Relaxed structures from a DFT study of O on N's site in a stack of monoclinic HfO2(001) between TaN(001) electrodes

They can include metastable forms and reference structures, such as a clean host or a free molecule. Learned potentials proposed many of the starting structures, and made any amorphous part.

A periodic cell (Hf60N64O121Ta65), relaxed in r2SCAN:
310
Lattice="11.465 0 0 0.1213 11.555 0 -0.4724 -0.1275 27.6599" pbc="T T T"
N 3.849 3.566 0.003
Ta 5.31 8.247 0
N 7.37 9.023 0.014
Ta 2.693 10.222 0.026
Ta 6.753 11.216 0.006
Ta 11.326 0.109 0.076
Ta 8.792 2.346 0.059
Ta 1.746 3.239 0.1
Ta 5.961 3.81 0.11
Ta 10.244 4.704 0.146
Ta 7.629 6.786 0.057
Ta 0.966 7.454 0.137
Ta 9.673 9.313 0.12
N 9.251 11.531 0.114
N 8.097 4.442 0.179
N 0.959 5.237 0.153
Ta 3.158 5.766 0.226
N 3.098 7.964 0.226
Ta 6.189 1.691 1.981
Ta 5.807 6.43 2.035
Ta 9.939 7.352 2.044
Ta 0.278 9.753 2.039
Ta 4.618 10.745 2.037
N 11.384 0.511 2.141
Ta 2.148 0.707 2.143
Ta 10.684 2.688 2.063
Ta 9.225 0.078 2.248
N 8.392 2.06 2.197
N 1.459 3.035 2.202
Ta 3.604 3.736 2.197
N 5.987 4.003 2.228
N 10.346 4.995 2.23
N 7.957 6.618 2.188
N 5.144 8.55 2.163
Ta 7.399 8.849 2.209
N 2.479 9.997 2.17
N 6.919 11.119 2.158
N 4.099 1.471 2.307
Ta 8.211 4.224 2.349
Ta 1.145 5.302 2.307
N 3.881 5.853 2.252
N 0.584 7.559 2.304
Ta 2.757 7.706 2.261
N 9.514 9.517 2.337
N 4.663 10.522 4.219
Ta 11.119 0.43 4.324
N 1.929 1.005 4.325
N 6.337 1.818 4.293
N 10.895 2.6 4.322
N 3.921 3.549 4.333
Ta 10.117 4.549 4.302
N 8.063 5.027 4.307
Ta 7.785 7.037 4.327
N 9.986 7.344 4.329
Ta 5.357 8.42 4.348
N 7.467 9.269 4.296
N 0.451 9.754 4.25
Ta 2.569 10.381 4.302
Ta 8.543 2.2 4.409
Ta 1.706 3.295 4.354
Ta 6.201 3.951 4.353
N 0.639 5.179 4.353
Ta 3.363 5.8 4.371
N 5.609 6.253 4.353
N 3.003 8.052 4.385
N 8.791 0.065 4.452
Ta 4.215 1.207 4.506
Ta 0.764 7.341 4.462
Ta 9.734 9.616 4.454
Ta 6.69 11.23 4.474
Ta 8.172 4.32 6.293
N 10.346 4.719 6.422
Ta 1.041 5.216 6.442
Ta 7.241 8.807 6.358
Ta 0.191 10.056 6.43
N 2.485 10.122 6.425
N 0.059 0.678 6.479
Ta 2.249 0.819 6.516
N 1.44 3.048 6.485
Ta 3.57 3.862 6.475
N 5.98 4.056 6.525
N 3.796 5.99 6.517
N 8.006 6.701 6.466
Ta 10.142 6.94 6.531
Ta 2.713 7.805 6.494
N 0.586 8.005 6.493
N 4.98 8.498 6.464
Ta 4.693 10.66 6.484
Ta 6.284 1.636 6.588
N 4.153 1.871 6.576
Ta 10.562 2.544 6.551
Ta 5.807 6.36 6.638
N 9.494 9.333 6.591
N 7.059 11.019 6.594
Ta 9.062 0.054 6.669
N 8.369 2.23 6.655
N 8.154 4.474 8.507
Ta 10.227 5.002 8.542
Ta 3.036 5.841 8.527
Ta 0.63 7.25 8.511
Ta 2.207 10.399 8.539
Ta 11.152 0.542 8.589
Ta 4.314 0.954 8.586
Ta 1.895 3.177 8.589
N 3.851 3.793 8.609
Ta 6.034 4.19 8.648
Ta 5.285 8.306 8.55
O 7.326 8.864 8.564
N 0.236 9.814 8.613
N 4.742 10.388 8.583
N 2.035 1.023 8.676
Ta 7.686 6.586 8.654
N 9.887 7.191 8.671
N 2.766 8.125 8.724
Ta 9.759 9.507 8.652
Ta 6.88 11.204 8.671
Ta 8.485 1.953 8.751
N 10.527 2.751 8.778
N 0.959 5.089 8.772
N 6.293 1.826 8.885
N 5.433 6.182 8.937
N 9.091 11.469 8.989
O 10.072 5.054 10.585
O 0.455 7.429 10.647
O 5.128 8.235 10.615
O 9.485 8.934 10.64
O 1.778 10.205 10.63
O 6.878 10.644 10.642
O 4.218 0.066 10.703
O 0.013 1.271 10.659
O 2.36 3.077 10.674
O 6.343 4.206 10.745
O 3.156 6.158 10.701
O 7.677 6.714 10.834
Hf 2.31 8.168 10.803
Hf 10.517 3.106 11.019
Hf 5.734 6.204 11.145
Hf 9.96 6.96 11.444
Hf 3.421 1.617 11.551
Hf 5.109 10.001 11.634
Hf 7.187 2.587 11.703
Hf 8.441 10.129 11.816
Hf 2.506 4.684 11.942
Hf 0.566 11.336 11.886
O 5.228 2.166 12.189
O 0.522 4.325 12.23
O 10.003 11.258 12.194
O 3.365 9.022 12.319
O 9.186 2.798 12.615
O 4.483 5.02 12.71
O 2.2 0.482 12.753
O 6.753 9.654 12.944
O 7.561 0.633 12.986
O 9.723 5.532 13.115
O 5.675 7.191 13.065
O 2.985 2.963 13.207
O 9.044 8.402 13.152
O 0.851 9.721 13.17
O 6.913 3.655 13.46
O 2.201 6.016 13.5
O 4.635 10.874 13.482
O -0.041 1.209 13.552
Hf 9.423 0.93 13.949
Hf 0.152 5.558 13.925
Hf 4.919 3.281 14.013
Hf 2.734 10.107 14.01
Hf 7.223 7.902 14.12
Hf 8.642 4.29 14.338
Hf 4.065 6.518 14.315
Hf 10.909 8.764 14.293
Hf 6.395 11.263 14.446
Hf 1.631 1.916 14.458
O 9.898 10.612 14.702
O 0.78 3.73 14.845
O 7.722 6.078 14.8
O 3.268 8.36 14.832
O 5.442 1.528 14.886
O 9.496 2.557 15.328
O 4.971 4.893 15.349
O 0.363 7.175 15.329
O 2.595 0.242 15.386
O 7.251 9.518 15.422
O 7.957 0.509 15.662
O 3.422 2.811 15.738
O 10.276 5.092 15.654
O 5.747 7.436 15.7
O 1.226 9.702 15.664
O 9.772 8.469 16.101
O 7.519 3.918 16.186
O 2.986 6.199 16.159
O 5.285 10.865 16.209
O 0.647 1.608 16.278
Hf 11.195 3.422 16.619
Hf 6.617 5.72 16.622
Hf 2.073 8.016 16.574
Hf 8.978 10.349 16.581
Hf 4.288 1.14 16.662
Hf 8.01 2.142 17.032
Hf 10.338 6.726 16.993
Hf 5.799 9.068 17.048
Hf 1.273 11.325 17.017
Hf 3.449 4.449 17.053
O 10.714 11.087 17.335
O 8.342 6.391 17.428
O 3.798 8.713 17.44
O 6.029 1.757 17.517
O 1.464 4.084 17.477
O 0.767 7.009 17.938
O 3.015 0.091 18.007
O 9.905 2.383 18.008
O 5.35 4.71 18.018
O 7.688 9.333 17.966
O 1.521 9.467 18.227
O 8.321 0.25 18.254
O 10.644 4.839 18.276
O 6.094 7.166 18.334
O 3.774 2.565 18.377
O 9.98 7.693 18.835
O 0.769 0.796 18.929
O 7.656 3.18 18.884
O 3.085 5.498 18.859
O 5.426 10.138 18.858
Hf 10.227 0.506 19.215
Hf 7.986 7.426 19.247
Hf 3.418 9.777 19.2
Hf 5.657 2.849 19.325
Hf 1.068 5.168 19.262
Hf 0.258 8.435 19.585
Hf 7.16 10.832 19.608
Hf 2.472 1.594 19.721
Hf 9.41 3.829 19.674
Hf 4.819 6.128 19.703
O 10.595 10.134 19.826
O 8.478 5.627 20.102
O 3.977 7.977 20.076
O 6.222 1.121 20.219
O 1.58 3.427 20.19
O 1.195 6.808 20.523
O 7.999 9.127 20.501
O 3.525 11.451 20.598
O 10.296 2.148 20.661
O 5.718 4.467 20.677
O 1.957 9.372 20.749
O 8.725 0.112 20.858
O 10.994 4.741 20.899
O 6.534 6.996 21.013
O 4.206 2.454 21.075
O 3.644 5.768 21.505
O 10.694 8.114 21.504
O 6.115 10.55 21.482
O 1.512 1.325 21.551
O 8.276 3.442 21.618
Hf 9.719 9.862 21.744
Hf 2.755 7.623 21.773
Hf 0.438 3.07 21.933
Hf 7.401 5.25 21.906
Hf 5.125 0.815 22.034
O 0.044 10.859 22.133
Hf 2.132 10.986 22.123
Hf 6.457 8.742 22.162
Hf 8.725 1.578 22.268
Hf 10.833 6.281 22.442
Hf 4.22 4.128 22.501
O 4.522 8.178 22.749
O 8.897 6.009 22.978
O 8.318 8.908 22.986
O 6.844 1.365 23.091
O 2.262 3.418 23.069
O 1.499 6.697 23.2
O 2.282 9.122 23.247
O 4.001 11.185 23.195
O 5.927 5.044 23.295
O 10.452 2.016 23.358
O -0.002 4.508 23.381
O 9.179 11.297 23.432
O 4.548 2.224 23.735
O 1.581 0.443 24.048
Hf -0.384 -0.056 24.081
O 6.158 9.466 24.085
O 10.814 7.093 24.317
O 3.592 5.076 24.371
Hf 4.104 9.39 24.404
O -0.304 9.631 24.482
Hf 1.595 5.028 24.562
Hf 2.729 1.887 24.715
Hf 1.062 8.275 24.72
Hf 7.965 10.117 24.651
Hf 6.135 1.85 25.221
Hf 5.318 5.797 25.332
Hf 10.2 2.746 25.526
O 1.238 3.134 25.53
Hf 9.223 6.708 25.462
O 8.225 2.255 25.565
O 7.226 6.425 25.57
O 4.584 7.779 25.557
O 6.776 11.411 25.623
O 5.735 3.799 25.724
O 9.85 4.748 25.685
O 8.917 8.82 25.723
O 2.422 9.544 25.667
O 10.636 0.673 25.814
O 1.479 6.563 25.903
N 0.009 9.419 27.423
N 6.093 1.659 27.465
N 5.019 5.875 27.51
N 4.331 10.441 27.463
N 1.555 0.758 27.619
Ta 3.807 1.197 27.597
N 10.547 2.523 27.584
N 9.483 6.862 27.56

A periodic cell (Hf60N64O121Ta65), relaxed in r2SCAN:
310
Lattice="11.465 0 0 0.1213 11.555 0 -0.4724 -0.1275 27.6599" pbc="T T T"
N 3.856 3.561 0.004
Ta 5.313 8.237 0.002
N 7.375 9.013 0.021
Ta 2.694 10.214 0.028
Ta 6.756 11.208 0.009
Ta 11.33 0.105 0.078
Ta 8.795 2.335 0.061
Ta 1.752 3.229 0.1
Ta 5.968 3.804 0.11
Ta 10.251 4.697 0.147
Ta 7.633 6.78 0.057
Ta 0.97 7.445 0.139
Ta 9.687 9.312 0.119
N 9.25 11.525 0.115
N 8.104 4.435 0.178
N 0.964 5.228 0.152
Ta 3.161 5.759 0.227
N 3.101 7.957 0.228
Ta 6.194 1.684 1.983
Ta 5.814 6.421 2.034
Ta 9.95 7.349 2.044
Ta 0.285 9.752 2.041
Ta 4.618 10.74 2.039
Ta 2.151 0.702 2.141
Ta 10.688 2.682 2.063
Ta 9.229 0.061 2.244
N 11.385 0.507 2.151
N 8.399 2.049 2.199
N 1.464 3.028 2.203
Ta 3.608 3.73 2.198
N 5.994 3.995 2.228
N 10.353 4.988 2.232
N 7.966 6.619 2.185
N 5.145 8.543 2.165
Ta 7.391 8.843 2.216
N 2.482 9.991 2.175
N 6.92 11.111 2.161
N 4.103 1.467 2.306
Ta 8.22 4.214 2.349
Ta 1.147 5.294 2.308
N 3.887 5.846 2.252
N 0.593 7.557 2.306
Ta 2.764 7.697 2.264
N 9.515 9.504 2.336
N 4.666 10.512 4.223
Ta 11.124 0.43 4.342
N 1.938 0.996 4.324
N 6.344 1.813 4.292
N 10.904 2.595 4.322
N 3.93 3.543 4.332
Ta 10.125 4.541 4.306
N 8.071 5.018 4.304
Ta 7.79 7.028 4.325
N 9.991 7.337 4.329
Ta 5.361 8.412 4.347
N 7.471 9.26 4.301
N 0.453 9.755 4.251
Ta 2.571 10.374 4.309
N 8.786 0.053 4.444
Ta 8.548 2.188 4.409
Ta 1.714 3.288 4.356
Ta 6.209 3.943 4.353
N 0.645 5.173 4.354
Ta 3.368 5.792 4.372
N 5.614 6.244 4.353
N 3.006 8.045 4.387
Ta 4.223 1.201 4.503
Ta 0.768 7.333 4.465
Ta 9.737 9.606 4.459
Ta 6.693 11.226 4.474
Ta 8.181 4.319 6.293
N 10.356 4.694 6.427
Ta 1.045 5.208 6.444
Ta 7.247 8.796 6.358
Ta 0.179 10.051 6.43
N 2.485 10.116 6.429
N 0.116 0.67 6.481
Ta 2.27 0.813 6.517
Ta 10.569 2.513 6.548
N 1.453 3.042 6.486
Ta 3.578 3.857 6.474
N 5.989 4.053 6.524
N 3.801 5.983 6.519
N 8.009 6.691 6.466
Ta 10.143 6.929 6.535
Ta 2.717 7.799 6.495
N 0.588 7.997 6.494
N 4.983 8.489 6.466
Ta 4.707 10.65 6.487
Ta 6.294 1.634 6.588
N 4.168 1.868 6.574
Ta 5.811 6.353 6.637
N 9.491 9.314 6.596
N 7.056 11.006 6.595
Ta 9.044 0.038 6.656
N 8.373 2.232 6.66
N 8.16 4.471 8.509
Ta 10.228 4.998 8.541
Ta 3.041 5.833 8.528
Ta 0.638 7.244 8.511
Ta 2.232 10.391 8.54
Ta 11.16 0.538 8.579
Ta 4.322 0.951 8.588
Ta 1.903 3.171 8.589
N 3.859 3.787 8.609
Ta 6.043 4.186 8.649
Ta 5.282 8.295 8.554
O 7.318 8.859 8.564
N 0.25 9.812 8.607
N 4.733 10.378 8.591
N 2.048 1.015 8.677
Ta 8.495 1.94 8.748
Ta 7.69 6.583 8.655
N 9.894 7.186 8.675
N 2.773 8.116 8.725
Ta 9.77 9.508 8.651
Ta 6.872 11.192 8.673
N 10.528 2.742 8.776
N 0.963 5.081 8.773
N 6.306 1.817 8.889
N 5.439 6.176 8.937
N 9.089 11.461 8.982
O 10.079 5.047 10.587
O 0.461 7.425 10.646
O 5.131 8.227 10.617
O 9.493 8.933 10.638
O 1.784 10.201 10.627
O 6.884 10.637 10.643
O 4.229 0.065 10.706
O 0.019 1.264 10.655
O 2.366 3.071 10.675
O 6.351 4.201 10.746
O 3.163 6.152 10.701
O 7.683 6.71 10.835
Hf 2.316 8.163 10.804
Hf 10.523 3.098 11.016
Hf 5.739 6.198 11.148
Hf 9.964 6.953 11.44
Hf 3.426 1.612 11.555
Hf 5.114 9.996 11.635
Hf 7.193 2.581 11.703
Hf 8.447 10.123 11.818
Hf 2.51 4.678 11.942
Hf 0.57 11.331 11.883
O 5.233 2.163 12.191
O 0.528 4.32 12.231
O 10.009 11.253 12.193
O 3.37 9.019 12.32
O 9.191 2.792 12.613
O 4.489 5.015 12.711
O 2.204 0.477 12.753
O 6.756 9.648 12.945
O 7.566 0.627 12.985
O 9.728 5.527 13.114
O 5.68 7.185 13.066
O 2.991 2.958 13.209
O 9.049 8.398 13.151
O 0.856 9.716 13.169
O -0.036 1.206 13.549
O 6.919 3.649 13.461
O 2.207 6.011 13.5
O 4.64 10.87 13.482
Hf 9.429 0.926 13.948
Hf 0.158 5.553 13.924
Hf 4.925 3.276 14.014
Hf 2.738 10.102 14.011
Hf 7.229 7.897 14.12
Hf 8.648 4.285 14.338
Hf 4.07 6.513 14.316
Hf 10.914 8.76 14.292
Hf 6.4 11.258 14.446
Hf 1.635 1.911 14.459
O 9.904 10.607 14.701
O 0.785 3.726 14.846
O 7.727 6.073 14.801
O 3.273 8.355 14.832
O 5.448 1.523 14.887
O 9.502 2.553 15.328
O 0.368 7.17 15.328
O 2.6 0.237 15.386
O 4.977 4.888 15.35
O 7.256 9.513 15.422
O 7.962 0.504 15.662
O 3.427 2.806 15.739
O 10.281 5.086 15.654
O 5.753 7.431 15.7
O 1.23 9.697 15.664
O 9.776 8.464 16.099
O 7.524 3.913 16.186
O 2.991 6.194 16.159
O 5.29 10.859 16.209
O 0.65 1.602 16.277
Hf 11.2 3.417 16.619
Hf 6.623 5.715 16.623
Hf 2.078 8.011 16.574
Hf 8.984 10.344 16.581
Hf 4.293 1.134 16.663
Hf 8.015 2.136 17.032
Hf 10.344 6.721 16.992
Hf 5.805 9.062 17.048
Hf 1.278 11.319 17.018
Hf 3.454 4.443 17.054
O 10.719 11.08 17.336
O 8.348 6.385 17.429
O 3.803 8.707 17.44
O 6.035 1.752 17.518
O 1.47 4.077 17.478
O 0.772 7.003 17.937
O 3.02 0.086 18.007
O 9.911 2.378 18.008
O 5.355 4.704 18.019
O 7.694 9.327 17.966
O 1.526 9.461 18.227
O 8.326 0.244 18.254
O 10.65 4.834 18.277
O 6.1 7.16 18.335
O 3.78 2.56 18.378
O 9.985 7.688 18.835
O 0.773 0.791 18.928
O 7.661 3.175 18.885
O 3.091 5.492 18.859
O 5.431 10.133 18.858
Hf 10.232 0.5 19.216
Hf 7.991 7.42 19.247
Hf 3.423 9.771 19.2
Hf 5.663 2.842 19.326
Hf 1.074 5.163 19.262
Hf 0.264 8.429 19.584
Hf 7.165 10.826 19.609
Hf 2.477 1.588 19.721
Hf 9.416 3.824 19.674
Hf 4.824 6.122 19.704
O 10.601 10.128 19.828
O 8.485 5.622 20.104
O 3.983 7.971 20.078
O 6.228 1.115 20.221
O 1.585 3.421 20.191
O 1.204 6.803 20.52
O 8.005 9.12 20.502
O 3.53 11.445 20.598
O 10.301 2.142 20.662
O 5.722 4.461 20.677
O 1.962 9.367 20.75
O 8.731 0.105 20.858
O 11 4.736 20.9
O 6.539 6.99 21.013
O 4.211 2.447 21.076
O 3.649 5.762 21.506
O 10.699 8.105 21.505
O 6.121 10.543 21.482
O 1.517 1.319 21.552
O 8.282 3.436 21.62
Hf 9.725 9.855 21.745
Hf 2.76 7.617 21.773
Hf 0.442 3.063 21.934
Hf 7.405 5.244 21.907
Hf 5.129 0.809 22.034
O 0.049 10.852 22.134
Hf 2.138 10.98 22.123
Hf 6.462 8.736 22.162
Hf 8.731 1.571 22.269
Hf 10.834 6.274 22.444
Hf 4.224 4.122 22.501
O 4.528 8.171 22.75
O 8.899 6.003 22.98
O 8.323 8.901 22.986
O 6.848 1.358 23.092
O 2.267 3.413 23.07
O 1.503 6.691 23.199
O 2.288 9.115 23.248
O 4.006 11.176 23.195
O 5.931 5.037 23.296
O 10.457 2.009 23.359
O 0.002 4.501 23.381
O 9.184 11.29 23.432
O 4.551 2.217 23.737
O 1.587 0.436 24.049
Hf -0.378 -0.064 24.083
O 6.163 9.458 24.086
O 10.819 7.085 24.32
O 3.596 5.069 24.372
Hf 4.109 9.383 24.405
O -0.299 9.623 24.483
Hf 1.6 5.022 24.562
Hf 2.732 1.882 24.717
Hf 1.068 8.268 24.72
Hf 7.969 10.111 24.651
Hf 6.138 1.842 25.222
Hf 5.323 5.79 25.333
Hf 10.202 2.738 25.527
O 1.241 3.128 25.531
Hf 9.227 6.701 25.465
O 8.229 2.245 25.567
O 7.23 6.419 25.571
O 4.588 7.771 25.558
O 6.777 11.402 25.624
O 5.741 3.791 25.724
O 9.853 4.739 25.685
O 8.92 8.814 25.724
O 2.427 9.537 25.668
O 10.639 0.665 25.815
O 1.486 6.556 25.904
N 0.016 9.411 27.424
N 6.096 1.65 27.466
N 5.025 5.867 27.51
N 4.332 10.433 27.468
N 1.559 0.756 27.619
Ta 3.812 1.19 27.6
N 10.55 2.516 27.585
N 9.491 6.856 27.56
